Relaxed structures from a DFT study of interstitial H in amorphous InGaZnO4 (cooled at 3 K/ps)

They can include metastable forms and reference structures, such as a clean host or a free molecule. Learned potentials proposed many of the starting structures, and made any amorphous part.

A periodic cell (24 Ga, 1 H, 24 In, 96 O and 24 Zn atoms, charge -1), relaxed in HSE06:
169
Lattice="12.854 0 0 0 12.854 0 0 0 12.854" pbc="T T T"
Ga 8.885 6.988 0.017
O 0.137 7.821 0.212
O 12.46 2.242 0.574
O 5.205 2.69 0.558
In 6.265 11.619 0.565
In 11.758 11.612 0.681
Zn 1.253 6.201 0.787
O 1.899 12.746 0.836
O 10.011 12.775 0.783
Ga 12.002 4.014 0.869
In 3.768 1.009 0.968
O 10.577 9.968 1.037
Ga 1.69 8.808 1.1
O 7.909 10.514 1.123
O 7.347 6.994 1.193
O 10.277 7.172 1.249
Zn 9.849 1.779 1.333
O 2.497 2.676 1.329
In 5.514 6.041 1.279
Ga 11.649 8.499 1.3
O 0.333 10.094 1.383
O 7.895 2.645 1.502
Zn 8.662 4.489 1.669
O 3.532 5.227 1.725
O 10.483 3.649 1.845
O 2.88 10.09 1.832
O 5.45 0.195 1.878
O 0.281 4.984 1.89
In 0.847 1.591 2.117
O 4.868 7.845 2.195
In 7.087 8.76 2.21
O 1.75 7.385 2.374
O 12.494 12.627 2.401
In 6.039 2.648 2.562
O 5.786 10.373 2.596
Zn 9.162 10.865 2.576
In 1.46 11.422 2.604
O 6.126 4.769 2.796
Ga 4.237 9.479 2.82
Zn 2.948 3.889 3.067
Zn 3.431 6.729 3.067
O 11.833 8.266 3.22
O 2.123 0.378 3.32
O 8.804 8.954 3.335
O 10.251 1.324 3.357
O 8.692 5.427 3.381
In 10.07 6.984 3.426
O 4.181 2.44 3.517
Zn 6.105 12.099 3.557
In 0.444 6.164 3.708
O 12.849 2.518 3.802
In 11.022 3.523 3.913
O 7.985 12.133 3.867
Ga 11.42 12.847 3.859
O 10.589 11.13 3.993
Ga 7.022 5.697 4.11
O 11.442 5.515 4.189
Ga 3.496 0.962 4.325
O 6.807 2.088 4.418
Ga 11.73 9.671 4.403
O 0.618 10.463 4.42
O 6.692 7.528 4.456
In 8.63 1.315 4.63
O 1.832 4.616 4.592
O 3.669 9.32 4.552
O 4.46 12.269 4.562
O 4.007 6.277 4.803
Zn 8.266 8.452 5.172
Zn 1.858 9.086 5.204
O 1.248 7.294 5.299
Zn 1.106 2.778 5.362
O 9.985 7.644 5.436
Zn 8.933 11.38 5.406
O 12.174 0.206 5.517
O 9.94 2.919 5.579
In 4.936 7.958 5.688
O 2.566 1.548 5.794
O 6.788 4.95 5.76
Ga 2.508 6.013 5.906
Zn 6.366 3.05 6.002
Ga 4.067 11.217 6.013
O 9.258 0.207 6.247
O 11.699 9.864 6.281
O 5.384 9.986 6.36
In 0.262 11.47 6.404
Zn 11.08 1.441 6.52
O 8.579 9.847 6.547
O 2.312 10.722 6.593
Zn 10.483 6.599 6.889
O 0.129 2.598 7.147
O 4.894 2.828 7.192
O 3.496 7.289 7.178
O 4.335 12.666 7.239
Ga 3.628 1.553 7.271
Ga 6.971 5.819 7.343
O 1.612 5.346 7.443
O 6.33 7.607 7.388
O 11.332 5.019 7.473
Ga 10.269 9.617 7.461
O 7.641 2.67 7.611
In 9.555 3.798 7.653
Ga 0.102 4.344 7.833
O 8.722 5.762 7.815
In 6.793 9.883 7.795
Zn 8.444 0.804 7.936
O 10.273 1.92 8.159
O 7.081 12.004 8.22
O 10.289 8.019 8.367
O 0.326 12.102 8.422
O 10.275 11.072 8.547
O 5.846 5.116 8.642
Zn 1.84 7.076 8.552
O 2.601 2.105 8.694
In 4.805 6.986 8.835
In 2.4 10.891 8.775
Ga 5.373 12.384 8.775
In 0.598 1.389 8.903
In 6.039 2.973 8.961
O 1.858 8.947 9.116
H 2.745 12.55 9.232
O 4.631 10.76 9.29
Zn 2.667 4.148 9.436
Zn 8.777 7.069 9.393
O 5.122 1.142 9.577
O 0.622 3.957 9.614
O 7.603 9.642 9.628
Zn 8.607 11.409 9.588
O 3.156 6.049 9.727
O 8.754 0.58 9.926
O 9.849 3.802 9.886
Zn 11.362 7.833 10.044
In 11.67 11.53 10.039
Ga 10.043 1.954 10.071
O 0.27 6.859 10.101
O 11.732 1.083 10.182
O 7.032 6.966 10.22
Ga 3.446 1.447 10.455
O 4.814 8.293 10.524
O 12.071 9.545 10.601
O 6.834 3.47 10.788
O 1.564 1.053 10.86
O 3.659 3.23 10.859
Ga 0.389 5.229 10.948
Zn 6.445 5.306 10.913
O 10.008 6.694 10.909
Ga 6.733 8.693 10.986
Ga 4.218 10.029 10.989
In 1.046 8.758 11.059
O 2.456 10.646 11.187
Ga 10.032 4.88 11.306
O 9.784 11.401 11.281
Zn 3.494 6.781 11.521
Zn 12.689 1.318 11.831
O 12.812 12.074 11.829
O 3.807 0.215 11.867
Ga 1.969 12.312 11.894
Ga 9.086 0.144 11.967
O 9.454 2.005 12.004
O 11.779 4.691 12.004
O 1.857 5.255 12.088
O 8.252 8.505 12.054
O 5.708 10.145 12.051
O 4.951 5.618 12.197
O 7.265 0.216 12.332
In 7.136 2.297 12.403
O 2.611 8.254 12.39
Zn 9.191 10.06 12.538
O 8.731 5.121 12.625
In 3.512 3.983 12.779

A periodic cell (24 Ga, 24 In, 96 O and 24 Zn atoms), relaxed in r2SCAN:
168
Lattice="12.854 0 0 0 12.854 0 0 0 12.854" pbc="T T T"
O 0.234 7.845 0.112
O 12.399 2.244 0.577
O 5.146 2.673 0.556
In 6.151 11.61 0.589
In 11.736 11.626 0.748
Zn 1.289 6.182 0.805
O 1.721 12.752 0.839
Ga 11.949 4.029 0.87
Ga 1.751 8.862 1.015
O 10.566 9.947 0.97
O 9.929 12.73 0.97
In 3.644 0.967 1.088
O 10.334 7.165 1.125
O 7.879 10.547 1.073
In 5.52 6.051 1.24
O 7.391 6.955 1.211
Ga 11.71 8.521 1.231
O 0.332 10.079 1.339
Zn 9.815 1.785 1.419
O 2.43 2.706 1.36
O 7.877 2.622 1.493
Zn 8.587 4.496 1.673
O 3.499 5.256 1.704
O 2.906 10.164 1.774
O 5.404 0.233 1.945
O 10.435 3.663 1.859
O 0.208 5.048 1.882
In 0.788 1.571 2.136
In 7.077 8.788 2.119
O 4.889 7.882 2.162
O 1.787 7.444 2.294
In 5.995 2.622 2.546
Zn 9.136 10.934 2.526
O 12.475 12.598 2.497
O 5.785 10.421 2.623
O 6.148 4.764 2.744
In 1.41 11.374 2.672
Ga 4.233 9.51 2.799
Zn 3.428 6.762 3.03
Zn 2.889 3.918 3.06
O 11.891 8.212 3.14
O 2.292 0.351 3.197
O 8.82 8.929 3.236
In 10.061 6.997 3.282
O 10.273 1.31 3.4
O 8.696 5.431 3.402
O 4.151 2.521 3.577
Zn 6.091 12.144 3.608
In 0.379 6.257 3.681
O 0.004 2.558 3.801
O 7.983 12.138 3.843
In 11.014 3.554 3.926
Ga 11.351 12.753 3.93
O 10.531 11.034 4.049
Ga 7 5.712 4.083
O 11.389 5.559 4.238
Ga 3.511 1.012 4.365
O 6.755 2.044 4.401
O 0.518 10.4 4.431
O 6.739 7.547 4.48
O 3.647 9.397 4.531
Ga 11.572 9.463 4.549
In 8.61 1.34 4.629
O 1.804 4.656 4.58
O 4.006 6.309 4.748
O 4.551 12.394 4.772
Zn 8.344 8.491 5.09
Zn 1.827 9.089 5.19
O 1.224 7.308 5.289
O 10.248 7.926 5.3
Zn 1.1 2.852 5.359
Zn 8.902 11.377 5.391
O 12.158 0.209 5.552
O 9.918 2.938 5.581
O 6.688 4.931 5.706
In 4.932 7.978 5.666
O 2.473 1.518 5.795
Ga 2.502 6.023 5.87
Zn 6.31 3.033 5.964
Ga 3.999 11.195 6.046
O 9.231 0.202 6.242
O 11.714 9.896 6.413
O 5.295 9.97 6.446
In 0.268 11.466 6.406
Zn 11.079 1.474 6.512
O 8.577 9.835 6.533
O 2.258 10.617 6.577
Zn 10.534 6.711 6.761
O 0.088 2.651 7.109
O 3.48 7.268 7.138
O 4.887 2.662 7.173
Ga 3.522 1.501 7.288
Ga 6.939 5.798 7.282
O 1.608 5.336 7.424
O 6.325 7.604 7.373
O 7.622 2.712 7.549
O 11.307 5.122 7.455
Ga 10.246 9.694 7.532
O 3.929 12.519 7.503
In 9.545 3.842 7.625
O 8.722 5.825 7.665
Ga 0.059 4.398 7.806
In 6.816 9.845 7.773
Zn 8.398 0.842 7.868
O 10.281 1.958 8.142
O 6.911 11.986 8.169
O 10.214 8.036 8.33
Zn 1.818 7.045 8.509
O 0.563 12.101 8.468
O 5.835 5.071 8.591
O 10.194 11.175 8.578
O 2.562 2.099 8.726
In 4.794 6.955 8.806
In 2.351 10.828 8.754
In 0.524 1.491 8.905
In 6.031 2.914 8.941
Ga 5.264 12.332 8.871
O 1.824 8.865 9.114
Zn 8.725 7.036 9.314
Zn 2.635 4.141 9.397
O 4.341 10.857 9.516
O 0.57 3.938 9.593
Zn 8.478 11.528 9.616
O 5.056 1.117 9.651
O 3.125 6.025 9.694
O 7.52 9.738 9.676
O 8.565 0.66 9.809
O 9.766 3.786 9.873
Ga 9.937 1.918 10.049
Zn 11.28 7.801 9.999
O 0.182 6.833 10.065
In 11.596 11.561 10.081
O 11.666 1.062 10.151
O 6.999 6.973 10.166
O 4.786 8.286 10.465
Ga 3.418 1.482 10.554
O 11.943 9.54 10.553
O 1.525 1.022 10.818
O 6.798 3.467 10.774
O 3.608 3.268 10.866
Ga 0.349 5.224 10.938
Zn 6.432 5.308 10.874
O 9.925 6.68 10.885
In 0.929 8.743 11.014
Ga 6.646 8.708 10.972
O 2.213 10.726 11.06
Ga 3.971 9.871 11.171
Ga 9.986 4.857 11.291
O 9.696 11.468 11.3
Zn 3.452 6.776 11.477
Zn 12.589 1.338 11.819
O 12.682 12.124 11.853
Ga 1.847 12.333 11.914
O 3.713 0.214 11.951
O 9.453 1.916 12
O 11.74 4.675 11.989
O 1.847 5.315 12.059
O 8.159 8.505 12.059
O 5.541 10.083 12.139
Ga 9.034 0.103 12.164
O 4.929 5.638 12.158
O 2.745 8.464 12.245
O 7.199 0.196 12.356
In 7.07 2.285 12.393
Zn 9.159 10.033 12.491
O 8.691 5.09 12.616
In 3.495 3.986 12.793
Ga 8.878 6.976 12.803

A periodic cell (24 Ga, 1 H, 24 In, 96 O and 24 Zn atoms, charge +1), relaxed in r2SCAN:
169
Lattice="12.854 0 0 0 12.854 0 0 0 12.854" pbc="T T T"
O 0.112 7.843 0.157
O 12.617 2.409 0.446
O 5.043 2.612 0.581
O 1.778 0.002 0.717
In 6.28 11.646 0.691
Ga 11.928 4.084 0.816
Zn 1.269 6.238 0.778
In 11.631 11.563 0.828
O 10.525 9.852 0.919
O 9.835 12.682 0.923
In 3.667 0.915 1.126
Ga 1.681 8.86 1.062
O 7.886 10.454 1.109
O 7.308 6.991 1.221
O 10.205 7.071 1.168
Ga 11.565 8.384 1.21
O 7.829 2.62 1.286
In 5.432 6.094 1.258
O 0.348 10.179 1.314
Zn 9.665 1.725 1.413
O 2.514 2.716 1.481
Zn 8.565 4.484 1.534
O 10.396 3.616 1.74
O 3.446 5.3 1.728
O 2.906 10.179 1.735
O 0.171 5.089 1.852
O 5.497 0.291 1.987
In 0.809 1.67 2.074
O 4.837 7.917 2.2
In 7.047 8.755 2.277
O 1.703 7.475 2.365
O 12.516 12.7 2.415
In 6.028 2.59 2.526
Zn 9.097 10.939 2.546
O 5.781 10.456 2.649
In 1.455 11.459 2.58
O 6.119 4.732 2.673
Ga 4.214 9.561 2.798
O 2.413 0.395 3.06
Zn 2.991 3.944 3.135
Zn 3.365 6.818 3.05
O 11.807 8.245 3.142
O 10.23 1.352 3.346
O 8.692 5.361 3.285
O 8.827 8.966 3.324
In 10.029 6.965 3.391
O 4.251 2.565 3.694
In 0.39 6.213 3.687
Zn 6.119 12.172 3.672
O 12.796 2.504 3.783
In 10.959 3.55 3.833
Ga 11.422 0.044 3.874
O 10.613 11.156 3.891
O 8.005 12.139 3.852
Ga 7.012 5.673 3.983
O 11.402 5.519 4.205
Ga 3.539 1.025 4.345
O 6.838 2.031 4.346
Ga 11.717 9.674 4.319
O 6.679 7.519 4.374
O 0.613 10.479 4.355
O 1.796 4.63 4.595
O 3.647 9.455 4.551
In 8.663 1.333 4.715
O 3.976 6.301 4.743
O 4.527 12.368 4.744
Zn 8.259 8.405 5.141
Zn 1.817 9.077 5.165
Zn 1.064 2.847 5.322
O 1.232 7.303 5.284
Zn 8.975 11.355 5.346
O 9.981 7.629 5.416
O 12.209 0.219 5.518
O 9.973 2.933 5.571
O 6.8 4.892 5.614
O 2.425 1.484 5.73
In 4.907 7.952 5.673
Zn 6.306 3.023 5.879
Ga 2.488 6.009 5.893
Ga 3.944 11.143 5.986
O 9.328 0.142 6.244
O 11.67 9.87 6.212
In 0.251 11.451 6.391
Zn 11.203 1.537 6.506
O 8.578 9.833 6.478
O 5.218 9.939 6.522
O 2.223 10.579 6.603
Zn 10.477 6.592 6.87
O 0.115 2.613 7.108
O 4.941 2.578 7.1
Ga 3.493 1.532 7.207
Ga 7.011 5.788 7.172
O 3.525 7.192 7.171
O 6.386 7.581 7.292
O 1.574 5.36 7.427
Ga 10.259 9.618 7.412
O 3.921 12.544 7.413
O 7.655 2.63 7.486
O 11.308 5.04 7.538
In 9.529 3.806 7.612
In 6.844 9.825 7.7
Ga 0.086 4.357 7.824
O 8.718 5.778 7.774
Zn 8.448 0.781 7.862
O 10.261 1.912 8.095
O 6.981 11.994 8.086
O 10.211 8.04 8.344
O 5.884 4.994 8.4
O 0.536 12.005 8.449
O 10.213 11.097 8.49
Zn 1.89 6.997 8.566
O 2.619 2.193 8.658
Ga 5.314 12.409 8.668
In 4.885 6.778 8.789
In 2.329 10.819 8.786
In 0.654 1.478 8.936
In 6.083 2.933 8.859
O 2.103 8.82 9.241
Zn 8.652 7.106 9.346
Zn 2.676 4.041 9.498
O 4.319 11.086 9.548
O 5.165 1.116 9.624
O 0.586 3.883 9.612
O 7.469 9.725 9.625
Zn 8.526 11.45 9.553
O 3.198 5.905 9.721
O 8.659 0.608 9.877
O 9.72 3.754 9.866
O 11.787 1.012 10.019
Ga 10.036 1.905 9.955
Zn 11.335 7.825 9.971
In 11.607 11.524 9.981
O 0.24 6.825 10.056
H 4.015 8.88 10.073
O 6.868 6.966 10.168
O 4.736 8.275 10.32
O 12.126 9.55 10.444
O 1.855 0.611 10.539
Ga 3.573 1.315 10.58
O 6.762 3.442 10.749
O 9.916 6.748 10.843
Ga 0.328 5.193 10.921
Ga 6.55 8.788 10.948
O 3.522 3.074 11.008
Zn 6.626 5.302 11.115
In 1.039 8.687 11.067
Ga 9.947 4.928 11.205
O 9.704 11.372 11.238
O 2.243 10.744 11.252
Ga 4.109 11.081 11.398
Zn 3.423 6.689 11.502
Zn 11.949 1.36 11.931
O 9.969 1.753 11.921
O 11.668 4.743 11.944
O 12.46 12.204 11.892
Ga 1.465 12.293 11.895
O 4.137 0.016 12.015
Ga 9.083 0.099 11.989
O 8.074 8.506 11.995
O 1.795 5.243 12.07
O 5.573 10.229 12.087
O 4.931 5.577 12.179
O 7.271 0.196 12.327
In 6.769 2.185 12.322
O 2.602 8.17 12.409
O 8.522 5.155 12.455
Zn 9.103 10.012 12.47
Ga 8.767 7.016 12.827
In 3.408 3.973 12.852

A periodic cell (24 Ga, 1 H, 24 In, 96 O and 24 Zn atoms, charge +1), relaxed in HSE06:
169
Lattice="12.854 0 0 0 12.854 0 0 0 12.854" pbc="T T T"
In 3.399 3.97 0.018
O 0.084 7.866 0.168
O 12.611 2.385 0.461
O 5.047 2.61 0.596
In 6.291 11.645 0.657
O 1.796 12.843 0.717
Ga 11.929 4.058 0.821
Zn 1.204 6.252 0.76
In 11.639 11.578 0.827
O 10.525 9.886 0.937
O 9.858 12.704 0.891
In 3.673 0.913 1.12
Ga 1.661 8.853 1.075
O 7.878 10.461 1.112
O 7.276 7.022 1.188
O 10.184 7.106 1.178
Ga 11.545 8.407 1.227
O 7.825 2.625 1.287
In 5.43 6.088 1.27
O 0.346 10.191 1.316
Zn 9.661 1.72 1.427
O 2.515 2.693 1.476
Zn 8.58 4.483 1.539
O 3.473 5.268 1.748
O 10.403 3.604 1.759
O 0.169 5.069 1.848
O 2.882 10.148 1.774
O 5.489 0.256 1.951
In 0.815 1.659 2.077
O 4.821 7.896 2.203
In 7.042 8.753 2.276
O 1.685 7.448 2.356
O 12.52 12.696 2.419
In 6.035 2.607 2.531
O 5.773 10.425 2.629
Zn 9.09 10.915 2.563
In 1.454 11.457 2.576
O 6.134 4.739 2.678
Ga 4.211 9.537 2.807
Zn 3.355 6.8 3.046
O 2.397 0.386 3.063
Zn 3.01 3.925 3.146
O 11.786 8.266 3.147
O 8.682 5.4 3.27
O 8.805 8.969 3.327
O 10.232 1.335 3.356
In 10.039 6.965 3.398
Zn 6.108 12.138 3.635
O 4.261 2.527 3.671
In 0.405 6.175 3.685
O 12.801 2.495 3.781
In 10.976 3.54 3.839
Ga 11.429 0.036 3.879
O 10.613 11.159 3.902
O 7.993 12.136 3.858
Ga 7.014 5.684 3.993
O 11.41 5.51 4.171
Ga 3.539 1.001 4.337
O 6.869 2.073 4.339
Ga 11.724 9.688 4.321
O 6.667 7.521 4.382
O 0.616 10.483 4.36
O 1.799 4.623 4.592
O 3.657 9.424 4.558
In 8.665 1.328 4.703
O 4.515 12.338 4.715
O 3.96 6.305 4.753
Zn 8.256 8.406 5.14
Zn 1.824 9.074 5.152
Zn 1.071 2.835 5.325
O 1.228 7.297 5.262
O 9.96 7.6 5.41
Zn 8.968 11.365 5.354
O 12.204 0.201 5.528
O 9.977 2.931 5.558
O 6.804 4.911 5.625
O 2.459 1.505 5.726
In 4.902 7.941 5.679
Zn 6.323 3.037 5.888
Ga 2.477 6.015 5.893
Ga 3.957 11.15 5.998
O 9.309 0.157 6.24
O 11.672 9.873 6.212
In 0.255 11.443 6.392
Zn 11.201 1.543 6.499
O 8.581 9.835 6.484
O 5.221 9.933 6.523
O 2.233 10.597 6.607
Zn 10.47 6.593 6.883
O 0.126 2.604 7.121
O 4.95 2.614 7.112
Ga 3.515 1.556 7.207
Ga 7.008 5.793 7.187
O 3.522 7.19 7.176
O 6.373 7.576 7.298
O 1.554 5.371 7.417
Ga 10.263 9.619 7.413
O 3.968 12.576 7.373
O 7.659 2.648 7.505
O 11.309 5.023 7.512
In 9.535 3.809 7.616
In 6.843 9.834 7.692
Ga 0.085 4.35 7.827
O 8.715 5.77 7.781
Zn 8.452 0.798 7.864
O 10.264 1.927 8.091
O 6.977 11.99 8.098
O 10.226 8.041 8.337
O 5.889 5.007 8.426
O 0.549 11.993 8.441
O 10.228 11.089 8.497
Zn 1.885 6.988 8.576
O 2.618 2.186 8.659
Ga 5.313 12.425 8.659
In 4.872 6.78 8.783
In 2.313 10.797 8.784
In 0.666 1.456 8.928
In 6.091 2.946 8.865
O 2.09 8.819 9.247
Zn 8.661 7.087 9.355
Zn 2.667 4.037 9.527
O 4.288 11.115 9.523
Zn 8.533 11.446 9.547
O 5.152 1.132 9.606
O 0.587 3.901 9.614
O 7.463 9.723 9.604
O 3.201 5.907 9.725
O 8.679 0.607 9.869
Ga 10.05 1.909 9.945
O 9.732 3.759 9.87
O 11.8 1.002 10
Zn 11.34 7.831 9.972
In 11.603 11.522 9.991
O 0.242 6.83 10.078
H 4.032 8.882 10.067
O 6.875 6.964 10.181
O 4.75 8.278 10.305
O 12.138 9.56 10.441
O 1.849 0.621 10.543
Ga 3.566 1.323 10.575
O 6.741 3.436 10.766
O 9.931 6.739 10.835
Ga 0.327 5.195 10.928
Ga 6.568 8.782 10.931
O 3.502 3.07 11.034
Zn 6.592 5.301 11.114
In 1.035 8.694 11.069
Ga 9.955 4.928 11.214
O 2.249 10.751 11.248
O 9.702 11.38 11.234
Ga 4.108 11.102 11.372
Zn 3.412 6.682 11.514
Zn 11.95 1.353 11.922
O 9.986 1.76 11.894
O 12.468 12.203 11.892
Ga 1.473 12.296 11.893
O 4.127 0.029 11.998
Ga 9.092 0.117 11.97
O 11.674 4.733 11.954
O 8.096 8.517 11.977
O 1.791 5.242 12.082
O 5.575 10.255 12.056
O 4.918 5.577 12.202
O 7.284 0.215 12.324
In 6.761 2.19 12.338
O 2.566 8.164 12.411
O 8.543 5.169 12.468
Zn 9.107 10.028 12.483
Ga 8.757 7.026 12.83

A periodic cell (24 Ga, 1 H, 24 In, 96 O and 24 Zn atoms, charge +1), relaxed in r2SCAN:
169
Lattice="12.854 0 0 0 12.854 0 0 0 12.854" pbc="T T T"
In 3.414 3.904 0.018
O 0.243 7.826 0.143
In 6.089 11.835 0.448
O 12.607 2.378 0.498
O 5.093 2.753 0.673
In 11.701 11.613 0.741
O 1.804 12.8 0.727
Ga 11.92 4.057 0.848
O 9.996 12.842 0.789
Zn 1.387 6.074 0.936
O 10.533 9.942 0.952
O 7.858 10.769 0.988
O 7.29 6.979 1.063
O 10.284 7.147 1.063
Ga 1.682 8.798 1.109
Ga 11.651 8.489 1.176
In 3.665 0.938 1.25
In 5.444 6.047 1.258
O 0.333 10.118 1.284
O 7.865 2.651 1.391
Zn 9.7 1.746 1.498
O 2.472 2.698 1.515
Zn 8.587 4.514 1.58
O 3.381 5.294 1.717
In 7.027 8.919 1.745
O 10.408 3.626 1.821
O 2.893 10.099 1.768
O 0.106 5.086 1.923
O 5.548 0.376 2.032
In 0.783 1.599 2.12
O 4.859 7.88 2.182
O 1.741 7.428 2.393
O 5.757 10.472 2.512
O 12.514 12.617 2.452
In 6.03 2.622 2.608
Zn 9.053 10.889 2.56
In 1.427 11.372 2.633
O 6.05 4.779 2.775
Ga 4.258 9.523 2.82
O 2.387 0.331 3.106
Zn 3.42 6.791 3.098
O 11.86 8.209 3.078
O 8.67 8.918 3.087
Zn 2.937 3.928 3.161
In 10.003 7.018 3.221
O 8.629 5.466 3.286
O 10.282 1.264 3.377
Zn 6.133 12.12 3.584
O 4.202 2.539 3.693
In 0.327 6.277 3.731
O 12.851 2.547 3.8
In 11.034 3.581 3.877
O 8.015 12.115 3.873
Ga 11.383 12.729 3.905
O 10.557 11.011 3.991
Ga 6.967 5.732 4.065
O 11.314 5.593 4.253
Ga 3.541 0.986 4.372
O 6.846 2.053 4.41
O 0.56 10.396 4.389
Ga 11.588 9.45 4.498
O 1.777 4.674 4.61
O 6.704 7.504 4.615
O 3.678 9.431 4.563
In 8.675 1.327 4.678
O 4.563 12.35 4.741
O 3.976 6.325 4.812
Zn 8.295 8.524 4.969
O 10.216 7.966 5.215
Zn 1.851 9.1 5.199
O 1.203 7.339 5.32
Zn 1.102 2.866 5.358
Zn 8.964 11.384 5.403
O 12.216 0.185 5.508
O 9.964 2.948 5.533
O 6.742 4.905 5.682
In 4.914 7.99 5.741
O 2.449 1.481 5.757
Zn 6.342 3.031 5.943
Ga 2.466 6.04 5.914
Ga 3.992 11.196 6.048
O 9.348 0.184 6.246
O 11.755 9.856 6.358
In 0.295 11.436 6.379
Zn 11.235 1.544 6.468
O 8.611 9.808 6.469
O 5.261 9.981 6.559
O 2.279 10.625 6.644
Zn 10.547 6.709 6.666
O 0.105 2.637 7.093
Ga 3.52 1.585 7.237
O 4.949 2.66 7.166
Ga 6.938 5.84 7.219
O 3.496 7.261 7.221
O 11.324 5.129 7.407
O 1.547 5.402 7.438
O 6.34 7.634 7.444
O 3.981 12.611 7.443
O 7.674 2.696 7.529
In 9.553 3.884 7.531
Ga 10.283 9.655 7.459
O 8.722 5.864 7.611
In 6.911 9.823 7.715
Ga 0.063 4.375 7.82
Zn 8.49 0.858 7.85
O 10.311 1.997 8.047
O 7.047 12.019 8.06
O 10.219 8.019 8.288
Zn 1.841 7.042 8.542
O 10.217 11.138 8.503
O 0.523 12.01 8.454
O 2.549 2.292 8.584
O 5.891 5.097 8.564
Ga 5.393 12.437 8.656
In 0.727 1.418 8.914
In 6.1 2.976 8.905
In 4.826 6.935 8.888
In 2.321 10.864 8.873
O 1.871 8.864 9.207
Zn 8.689 7.011 9.263
O 4.403 11.011 9.445
Zn 2.663 4.013 9.523
O 5.231 1.107 9.649
O 0.558 3.928 9.618
H 4.757 10.094 9.552
Zn 8.552 11.537 9.553
O 3.158 5.919 9.722
O 7.476 9.836 9.677
O 8.729 0.688 9.837
O 9.754 3.851 9.777
Ga 10.112 1.996 9.891
O 11.865 1.058 10.005
Zn 11.266 7.822 9.958
In 11.639 11.551 9.979
O 0.171 6.827 10.096
O 6.96 7.015 10.23
O 4.803 8.567 10.312
O 2.168 0.3 10.382
O 11.969 9.546 10.546
Ga 3.782 1.167 10.81
O 6.761 3.483 10.792
Ga 0.295 5.197 10.943
O 9.867 6.728 10.859
O 3.437 2.955 11.05
Zn 6.526 5.338 11.026
Ga 6.662 8.777 10.972
In 0.909 8.673 11.064
Ga 9.949 4.878 11.23
O 9.772 11.503 11.219
O 2.296 10.534 11.297
Zn 3.294 6.523 11.534
Ga 3.888 9.575 11.667
O 10.037 1.912 11.819
O 12.636 12.199 11.824
Ga 9.136 0.257 11.924
Zn 11.984 1.362 11.927
Ga 1.681 12.191 11.895
O 11.667 4.725 11.981
O 1.78 5.235 12.1
O 8.141 8.62 12.114
O 4.888 5.561 12.175
O 4.34 0.122 12.274
O 7.329 0.334 12.266
O 5.553 9.975 12.324
In 6.805 2.3 12.421
O 2.791 8.215 12.397
O 8.604 5.112 12.514
Zn 9.151 10.18 12.456
Ga 8.842 7.009 12.721
